Relaxed structures: amorphous In12Ge11Te77

A learned potential made each cell by melting and quenching, and DFT then relaxed it at 0 K.

A cell of the glass, with its volume free (11 Ge, 12 In and 77 Te atoms), relaxed in r2SCAN+rVV10:
100
Lattice="15.2497 0 0 0 15.2497 0 0 0 15.2497" pbc="T T T"
Te 4.529 9.796 0.039
Te 7.777 1.068 0.306
Te 6.025 5.922 0.507
Te 11.905 12.054 0.676
Ge 14.968 1.995 0.942
In 11.787 7.405 0.879
Te 2.303 8.492 1.116
Te 11.291 1.701 1.636
Te 3.524 4.711 1.717
Te 6.201 8.475 1.735
Te 3.553 13.46 1.657
Te 14.161 6.152 1.76
Te 7.764 13.622 1.815
Te 11.456 9.848 2.305
Te 15.099 14.331 2.419
In 7.673 2.598 2.735
Te 8.502 5.319 2.667
Te 1.136 3.261 2.866
In 2.356 0.621 3.001
In 10.088 14.781 3
Te 1.644 12.214 3.407
Te 4.931 2.433 3.504
Te 7.12 11.121 3.454
Ge 11.238 2.62 4.074
Te 14.713 9.968 4.056
Te 11.445 12.83 4.424
Te 10.724 5.116 4.483
Te 8.835 9.218 4.573
Te 3.74 10.284 4.731
Te 1.409 6.569 4.785
In 13.639 14.565 4.877
Te 9.016 1.348 4.969
Te 5.745 6.365 5.094
Te 5.721 0.206 5.16
Te 13.378 2.065 5.411
Ge 1.535 9.077 5.436
Te 3.109 14.686 5.64
Te 12.754 9.02 5.861
Ge 3.432 5.566 6.185
Te 2.631 3.091 6.333
Te 7.079 12.394 6.533
Ge 7.783 9.841 6.852
Te 15.167 13.376 6.955
In 4.097 12.024 7.074
Te 14.652 5.419 7.288
Te 11.044 13.526 7.278
Te 6.788 4.013 7.378
Te 5.735 8.169 7.355
Te 9.88 7.165 7.574
Ge 14.291 7.969 7.722
Te 1.245 9.342 7.989
Ge 13.017 11.915 8.039
Te 11.029 2.341 8.265
Te 0.462 0.617 8.549
Ge 3.387 3.435 8.821
Te 3.417 6.076 8.772
Te 9.452 9.638 8.807
In 7.492 6.243 8.946
Te 5.735 2.197 9.14
Te 7.968 12.739 9.218
Te 3.976 14.181 9.236
Te 9.135 0.741 9.388
Te 4.519 10.219 9.448
In 13.041 0.824 9.603
Te 13.105 4.986 9.666
Te 12.067 13.487 10.125
Te 13.355 8 10.16
Ge 5.647 12.397 10.341
Ge 0.501 5.426 10.397
Te 1.437 2.794 10.493
Te 14.685 10.73 10.694
Te 1.613 13.911 10.842
Te 9.206 4.193 11.213
Te 7.016 7.208 11.527
Te 8.908 1.565 12.11
Te 13.26 2.275 12.055
Te 2.978 7.426 12.131
Te 4.759 4.069 12.282
Te 5.179 1.294 12.423
Te 11.269 5.827 12.519
In 1.356 9.607 12.453
Te 10.435 9.682 12.54
Te 2.992 12.019 12.585
Te 8.808 13.472 12.637
Te 6.041 12.989 12.871
Te 11.403 0.655 13.231
Ge 7.313 5.089 13.163
Te 13.389 11.679 13.159
Te 0.772 5.85 13.298
Te 12.641 8.28 13.533
Te 14.791 14.101 13.481
In 2.725 4.023 14.313
Te 1.701 1.416 14.423
Te 8.53 9.354 14.532
Te 13.93 4.266 14.993
In 9.193 12.013 15.048
In 1.546 12.734 14.974
Te 9.936 5.5 15.079
Te 4.951 1.035 15.191
Te 0.316 10.057 15.16

A cell of the glass, with its volume free (11 Ge, 12 In and 77 Te atoms), relaxed in r2SCAN+rVV10:
100
Lattice="15.1189 0 0 0 15.1189 0 0 0 15.1189" pbc="T T T"
Te 5.737 1.605 0.079
Te 10.798 13.53 0.07
Te 12.993 10.129 0.352
Te 13.515 5.4 0.73
Te 14.77 12.27 0.748
Te 2.23 4.157 1.075
Te 8.673 14.689 1.375
Te 4.937 6.907 1.539
Te 5.239 11.402 1.64
Te 7.576 3.85 1.737
In 13.179 14.554 1.656
Te 2.842 0.385 1.818
In 14.793 2.989 2.103
Ge 9.712 7.523 2.124
Ge 7.933 9.382 2.136
Te 11.908 2.083 2.303
Te 10.04 10.942 2.458
Te 0.132 7.539 2.776
Te 2.632 10.885 2.923
In 2.913 8.062 3.028
Te 5.437 4.726 3.207
Te 9.657 5.144 3.188
Te 0.513 0.445 3.357
Te 5.519 0.73 3.622
Ge 9.472 14.221 3.826
Te 11.453 8.566 3.903
In 5.59 13.059 3.851
Te 11.916 13.26 4.129
Te 15.011 10.24 4.228
Te 0.05 4.833 4.481
Te 7.079 8.115 4.736
Ge 11.506 1.864 4.858
In 12.636 6.152 5.088
Te 8.095 12.335 5.069
Te 9.003 1.236 5.212
Te 3.2 7.143 5.691
Te 3.91 11.749 5.686
Te 13.006 0.027 5.952
Ge 9.337 9.207 6.035
Te 0.162 12.629 6.143
Ge 7.784 5.598 6.291
In 0.849 8.564 6.316
Te 5.48 1.023 6.448
Te 11.568 3.852 6.518
Te 14.596 2.961 6.708
Ge 5.22 8.834 6.672
Te 2.077 1.655 6.963
In 7.473 14.178 7.18
Te 11.741 10.581 7.308
Te 9.873 6.907 7.414
Te 13.893 7.18 7.603
Te 1.284 10.843 8.016
Te 4.747 13.221 8.087
Te 5.915 6.429 8.173
Te 8.529 3.244 8.261
Te 7.562 10.289 8.44
Te 0.878 5.327 8.515
Te 0.621 14.844 8.612
In 13.811 10.583 9.141
Te 9.497 14.29 9.163
Te 6.157 2.306 9.418
Te 2.926 3.069 9.372
Te 2.421 7.534 9.425
In 10.07 11.489 9.356
Ge 7.151 8.062 9.788
Te 4.826 11.091 10.018
Te 12.36 1.508 10.058
Te 13.364 13.233 10.095
Te 12.106 4.253 10.221
Te 0.063 1.691 10.53
Te 9.598 7.424 10.507
In 9.281 4.41 10.856
Te 6.965 14.81 10.876
Te 13.62 8.781 11.339
Te 2.292 11.458 11.392
Te 4.161 15.052 11.727
Te 6.501 4.309 11.796
Te 5.559 8.431 11.82
In 1.37 8.565 11.805
Te 3.342 4.645 12.023
Te 0.428 5.047 12.239
Te 10.322 11.043 12.161
Te 9.015 1.852 12.822
Te 14.22 12.999 12.831
Te 11.258 0.294 12.908
Ge 12.847 10.771 12.948
Te 7.532 12.714 13.04
Ge 8.968 8.415 13.135
Te 12.675 4.299 13.298
Te 6.81 6.574 13.534
In 3.447 2.638 14.024
Te 9.941 4.434 13.987
Te 3.331 11.363 13.959
Te 5.025 13.707 14.065
Te 1.659 0.335 14.208
Te 1.803 8.202 14.561
Te 7.423 10.051 14.644
Te 14.28 1.362 14.675
Ge 0.773 5.788 14.718
Te 10.908 7.593 14.794

A cell of the glass, with its volume free (11 Ge, 12 In and 77 Te atoms), relaxed in r2SCAN+rVV10:
100
Lattice="15.1685 0 0 0 15.1685 0 0 0 15.1685" pbc="T T T"
Te 4.237 4.917 0.117
Te 1.489 9.316 0.409
Te 14.838 14.291 0.387
Te 8.578 5.62 0.811
Te 4.969 11.588 0.893
Te 10.777 12.147 0.92
In 0.372 5.717 1.107
Te 7.87 14.553 1.265
Te 10.608 1.398 1.543
In 12.846 3.044 1.527
Te 1.703 3.212 1.561
Te 2.292 11.701 1.567
In 12.333 14.332 1.627
Te 6.699 1.927 2.034
Te 3.189 14.918 2.34
Te 2.143 7.471 2.505
Ge 7.859 9.577 2.524
Te 13.972 10.354 2.455
Te 5.311 4.861 2.668
Te 13.147 5.701 2.667
Te 5.265 9.248 2.936
Te 14.904 1.974 3.321
Te 9.03 7.404 3.329
Ge 5.636 15.117 3.566
Ge 3.292 3.417 3.829
In 0.585 9.124 4.232
Te 8.394 11.507 4.191
Te 13.27 13.774 4.212
In 10.386 1.548 4.403
Te 10.031 4.306 4.428
Ge 14.546 4.354 4.528
Te 12.117 11.055 4.482
Te 11.392 8.028 4.905
Te 1.574 14.111 4.975
Te 1.74 5.297 5.201
Te 4.76 11.638 5.221
Te 5.925 7.716 5.431
Te 8.454 15.004 5.496
Ge 2.205 1.528 5.622
Te 12.885 1.107 5.719
Te 7.508 4.051 5.688
Te 4.801 0.823 6.105
Te 2.424 10.343 6.075
Te 14.279 7.875 6.324
In 7.821 9.666 6.286
Ge 3.577 13.617 6.595
Te 13.15 4.039 6.699
Te 13.864 10.668 7.075
Te 4.841 4.303 7.492
Te 10.044 8.188 7.521
In 4.174 8.376 7.615
Te 8.608 1.5 7.722
In 8.546 5.686 7.762
Te 10.909 12.89 7.841
In 0.607 4.398 8.07
Te 13.575 13.603 8.101
Te 1.598 1.719 8.381
Te 7.382 11.251 8.553
Te 2.035 13.369 8.729
Te 1.78 7.16 8.79
Te 6.103 6.332 9.104
Te 10.284 3.949 9.182
In 4.301 2.182 9.311
Te 4.907 10.411 9.526
Te 9.677 14.666 9.503
Te 0.176 10.208 9.63
Te 5.688 14.897 9.634
Te 8.173 8.595 10.232
Te 13.366 1.855 10.265
Te 13.39 8.137 10.321
Te 14.11 4.469 10.64
Te 14.003 12.481 10.677
In 3.89 13.101 10.998
Te 11.457 5.594 11.185
Te 2.854 7.02 11.415
Te 0.714 0.768 11.732
Te 7.546 1.002 11.682
Te 4.726 3.128 11.92
Te 2.255 4.388 12.049
Te 8.569 6.482 12.098
Te 10.358 10.773 12.063
Te 2.695 10.666 12.29
Te 6.493 12.228 12.409
Te 11.933 14.733 12.445
Ge 12.501 9.322 12.488
Te 9.653 2.412 13.271
Te 2.568 14.327 13.359
Ge 14.067 0.641 13.617
Ge 4.968 10.372 13.623
Te 14.114 11.127 13.556
Te 14.922 6.826 13.748
Ge 11.735 12.358 13.679
In 6.616 14.614 13.93
Te 13.835 3.187 14.119
Te 7.437 3.699 14.168
Te 12.221 7.345 14.223
Te 4.993 7.651 14.274
Ge 7.643 7.483 14.381
Te 4.252 0.813 14.94
Te 8.449 9.881 15.123

A cell of the glass, with its volume free (11 Ge, 12 In and 77 Te atoms), relaxed in r2SCAN+rVV10:
100
Lattice="15.2614 0 0 0 15.2614 0 0 0 15.2614" pbc="T T T"
Te 13.487 4.817 0.001
Te 13.561 13.75 0.3
In 11.822 2.603 0.423
Te 4.393 0.58 0.583
In 14.277 9.434 0.903
Te 0.416 2.1 1.012
Te 9.282 3.642 1.039
Te 5.098 9.16 1.006
Te 1.891 5.823 1.304
Te 1.926 14.889 1.318
Te 9.926 10.5 1.565
Te 11.748 6.058 1.901
Te 4.069 11.953 1.881
Te 9.826 14.448 1.862
Te 13.353 0.697 2.061
Te 14.906 11.96 2.111
In 6.785 13.257 2.096
In 8.519 1.564 2.72
Te 5.887 5.413 3.058
Te 13.692 7.728 3.053
Te 5.918 0.422 3.237
Ge 3.307 5.196 3.356
In 6.452 8.36 3.4
Te 8.023 11.109 3.474
Te 3.033 2.683 4.005
Te 12.131 3.671 4.032
Te 1.357 9.881 3.991
Te 9.32 7.82 4.145
Ge 15.038 5.004 4.166
Te 12.538 11.463 4.207
Ge 2.991 11.933 4.207
Te 1.971 14.332 4.507
Te 0.257 2.324 5.298
Te 9.061 5.282 5.269
Te 2.097 6.301 5.392
Te 9.076 1.829 5.455
Te 9.82 14.485 5.603
Te 12.684 14.621 5.597
In 14.433 10.038 5.817
Te 13.166 5.668 5.984
Te 5.378 8.82 6.024
Ge 4.439 11.229 6.078
Te 6.474 5.62 6.204
Te 10.549 11.257 6.3
Te 12.704 2.046 6.392
Te 6.431 12.964 6.603
In 3.294 3.937 6.805
Te 5.666 2.267 7.035
Te 10.196 8.51 7.289
Te 2.036 14.082 7.382
Te 14.671 7.762 7.483
In 4.678 15.068 7.717
Te 1.195 2.434 7.929
Te 14.597 11.681 8.141
Te 2.97 11.484 8.215
Ge 12.021 11.737 8.46
Te 10.003 5.672 8.688
Te 3.852 5.749 8.994
Te 7.128 5.91 9.005
Te 8.982 1.576 9.318
Ge 6.49 12.104 9.255
Te 14.054 15.062 9.429
Te 13.54 5.439 9.715
Te 5.457 9.768 9.743
In 6.562 3.147 9.801
Te 11.257 9.561 9.777
Ge 14.086 9.189 9.901
Te 11.65 13.887 9.935
Te 5.081 14.103 10.39
Te 13.058 2.937 10.728
Te 3.865 3.569 10.713
Te 1.751 8.632 10.71
Te 8.691 12.266 10.677
Te 0.727 13.679 10.971
In 7.783 14.905 10.954
In 10.294 3.088 11.485
Te 9.632 5.935 11.468
Te 13.121 7.17 11.906
Te 4.445 7.58 12.533
Ge 5.35 10.202 12.505
Te 14.091 11.43 12.523
In 0.571 6.927 12.681
Ge 1.254 10.291 12.714
Te 7.675 3.249 12.767
Te 0.72 4.147 12.902
Te 8.534 9.025 12.921
Te 3.144 11.979 12.874
Te 3.366 1.098 12.983
Te 0.741 0.262 13.067
Te 11.583 1.027 13.326
Te 10.533 12.598 13.467
Te 7.329 0.58 13.64
Te 12.488 9.566 14.03
Ge 9.751 14.847 14.526
Ge 8.696 11.088 14.58
Te 6.648 12.69 14.574
Te 8.546 6.989 14.721
Te 2.769 3.719 14.762
Te 1.44 8.687 14.807
Te 5.688 6.659 14.886

A cell of the glass, with its volume free (11 Ge, 12 In and 77 Te atoms), relaxed in r2SCAN+rVV10:
100
Lattice="15.1138 0 0 0 15.1138 0 0 0 15.1138" pbc="T T T"
Te 1.248 1.115 0.38
Te 8.765 14.879 0.387
Te 1.555 8.987 0.479
Ge 1.991 13.699 0.82
Te 12.181 2.345 0.877
Te 3.45 6.805 0.872
Te 11.689 11.892 0.968
Te 13.83 7.093 1.685
Ge 13.616 0.182 1.808
Te 4.421 13.676 1.784
Te 9.401 9.619 1.933
Te 5.513 4.959 2.12
Te 7.57 7.51 2.231
Te 2.618 2.545 2.339
Te 0.263 12.348 2.273
In 5.508 9.38 2.616
Te 7.846 12.894 2.577
Te 14.883 4.828 2.924
Te 6.696 1.954 2.989
Te 10.988 6.019 3.129
Te 11.426 14.12 3.094
Ge 4.371 0.801 3.168
Ge 12.529 3.419 3.382
Te 2.89 9.251 3.751
Te 13.51 9.751 3.799
Te 14.597 1.347 4.12
Ge 7.771 14.973 4.144
Te 1.311 13.708 4.435
Te 10.091 1.145 4.6
In 10.776 8.98 4.63
Te 6.48 11.177 4.628
In 3.675 12.101 4.615
Te 8.996 5.126 4.915
Te 3.941 4.977 5.194
Te 7.907 7.644 5.454
In 12.638 0.109 5.734
Te 3.913 0.348 5.712
Te 13.327 6.225 5.655
Te 10.176 11.817 5.657
Te 15.062 9.928 6.048
Ge 7.607 2.518 6.204
Te 1.436 4.072 6.216
Te 0.824 7.203 6.274
Te 3.984 8.722 6.374
Te 6.586 14.947 6.584
Te 12.875 12.659 6.923
Te 10.992 3.886 7.137
Te 5.776 4.305 7.101
Te 11.698 7.92 7.253
Te 3.708 11.185 7.677
Te 13.153 2.117 7.861
Te 0.46 13.621 7.906
Te 8.806 11.437 8.041
Te 8.724 7.499 8.185
Te 8.865 2.803 8.628
Te 8.903 14.159 8.667
Te 1.83 3.133 8.811
In 14.116 5.942 8.9
Te 6.128 8.096 9.332
In 11.622 13.72 9.31
Te 14.487 9.184 9.364
In 1.833 10.509 9.752
Te 3.912 14.798 9.903
Te 3.098 5.381 9.953
Te 5.566 1.968 10.12
Te 12.869 0.881 10.409
Te 0.8 13.069 10.618
Te 5.5 12.568 10.692
Te 11.62 11.263 10.757
Te 7.388 4.829 10.945
Te 7.398 9.92 11.028
Te 10.314 7.646 11.34
Te 11.458 5.125 11.384
Te 1.561 1.513 11.669
Te 3.469 9.083 11.744
In 1.595 6.848 12.003
Te 14.21 8.057 11.967
Te 9.668 1.419 12.126
In 3.685 3.338 12.133
Te 9.312 12.437 12.198
Te 14.78 3.506 12.288
In 6.963 1.036 12.391
Ge 9.373 3.939 12.45
In 13.713 12.221 12.382
Te 5.846 6.191 13
Te 6.57 13.511 13.193
Te 12.782 14.703 13.369
Te 2.602 12.845 13.532
In 7.424 8.587 13.602
Te 10.164 8.529 14.11
Ge 3.201 10.336 14.104
Te 2.022 5.059 14.153
Ge 10.593 13.486 14.265
Te 5.316 2.3 14.35
Te 13.026 5.896 14.376
Te 13.695 10.521 14.655
Ge 6.599 4.525 14.944
Te 9.164 4.542 14.999
Ge 14.443 3.67 15.081
Te 5.703 10.476 15.067

A cell of the glass, with its volume free (11 Ge, 12 In and 77 Te atoms), relaxed in r2SCAN+rVV10:
100
Lattice="15.1821 0 0 0 15.1821 0 0 0 15.1821" pbc="T T T"
Te 13.879 13.796 0.237
Te 4.161 5.396 0.433
Te 2.765 10.175 0.354
Te 2.966 1.118 0.473
Te 15.159 6.831 0.522
Te 3.079 13.016 0.563
Te 6.767 13.786 0.61
Ge 9.276 14.489 0.632
Te 9.406 1.947 0.746
Te 13.784 2.488 0.71
Te 7.29 6.312 1.076
In 5.407 2.477 1.28
Te 13.172 9.089 1.529
Te 6.79 10.259 2.014
Ge 0.945 3.145 2.084
In 0.697 13.161 2.24
Te 11.014 4.77 2.596
Te 10.419 13.445 2.706
Te 11.961 2.063 2.812
Te 6.056 15.156 2.883
Te 7.03 4.177 2.989
Te 0.188 5.818 3.14
Te 0.358 10.491 3.059
Te 10.409 7.922 3.198
Ge 6.327 8.589 3.944
Te 0.691 0.123 3.955
Te 3.856 7.625 3.975
Ge 12.947 5.416 4.225
In 8.557 14.839 4.343
Te 3.704 11.818 4.42
Te 3.27 2.796 4.598
Te 13.332 11.342 4.633
In 4.9 5.029 4.771
Te 8.238 6.914 4.771
Te 6.517 10.744 5.448
Te 9.697 1.946 5.536
Te 12.047 7.535 5.458
In 14.528 13.621 5.749
Te 13.691 3.488 5.797
Te 7.057 2.546 6.057
Te 10.538 12.431 6.197
Te 9.142 9.869 6.287
Ge 2.408 11.121 6.549
Te 4.447 14.12 6.456
Te 0.748 9.1 6.627
Te 7.21 13.688 6.646
Te 12.312 14.996 6.822
In 3.292 7.643 6.938
Te 5.966 6.282 7.198
In 2.671 2.865 7.361
Te 1.289 13.089 7.792
Te 13.503 5.38 7.86
Te 1.795 5.475 8.021
Te 10.691 4.959 8.08
Te 4.411 10.213 8.084
Te 0.299 1.506 8.276
Ge 6.972 1.697 8.554
Te 12.265 9.398 8.635
Ge 11.202 11.781 8.62
Te 4.424 0.922 8.704
Ge 14.93 10.329 9.125
Te 8.76 15.062 9.087
Te 8.495 8.792 9.264
Te 5.041 4.802 9.435
Te 12.708 13.776 9.384
Te 11.801 2.825 9.584
Te 8.906 11.436 9.974
Te 7.47 3.647 10.255
Te 14.739 7.758 10.318
Te 2.649 10.44 10.305
Ge 0.921 1.574 10.783
Te 9.852 1.58 11.059
Ge 11.194 6.238 11.177
Te 1.922 14.334 11.428
Te 2.849 3.198 11.553
Ge 11.294 10.007 11.568
Te 13.493 11.729 11.635
Te 3.899 8.349 11.669
Te 5.054 12.439 11.662
Te 8.89 7.614 11.851
Te 1.587 6.737 11.981
Te 6.207 14.89 12.184
Te 13.984 1.815 12.288
Te 14.051 4.604 12.353
Te 12.912 7.963 12.727
Te 6.971 10.709 12.773
In 3.777 0.881 12.917
Te 4.93 5.488 12.876
Te 10.48 4.406 13.081
Te 10.258 13.693 13.522
In 7.764 5.183 13.65
Te 0.775 10.368 13.571
In 0.916 13.195 13.785
Te 7.171 2.314 14.202
Te 10.337 11.001 14.247
In 13.207 11.13 14.6
Te 6.197 8.913 14.786
Te 1.539 4.442 14.867
In 12.624 5.092 14.998
Te 11.142 7.744 15.067
